Relaxed surfaces of Zn2PCl (I-42d)

Miller indices refer to the conventional cell with roughly a = 5.8 Å, c = 10.9 Å. A slab's termination, or an adsorbate's site, needn't be the most stable one. Unless it was free, the lattice is the bulk crystal's, which may come from another functional.

A (001) slab (6 Cl, 6 P and 12 Zn atoms), relaxed in r2SCAN with the first 14 atoms held:
24
Lattice="5.5309 0 0 0 5.5309 0 0 0 31.1097" pbc="T T F"
Cl 2.765 0 11.262
P 0 2.765 11.262
Zn 4.148 1.674 12.693
Zn 1.383 3.856 12.693
Cl 0 0 14.124
P 2.765 2.765 14.124
Zn 1.674 1.383 15.555
Zn 3.856 4.148 15.555
P 2.765 0 16.986
Cl 0 2.765 16.986
Zn 4.148 1.091 18.416
Zn 1.383 4.44 18.416
P 0 0 19.847
Cl 2.765 2.765 19.847
P 5.345 0.105 8.155
Zn 1.425 4.182 8.192
Cl 2.884 2.622 8.522
Zn 0.892 1.239 9.828
Zn 4.57 4.253 9.827
Zn 0.892 1.526 21.282
Zn 4.57 4.043 21.283
Cl 2.884 0.143 22.587
Zn 1.425 4.114 22.917
P 5.345 2.66 22.955
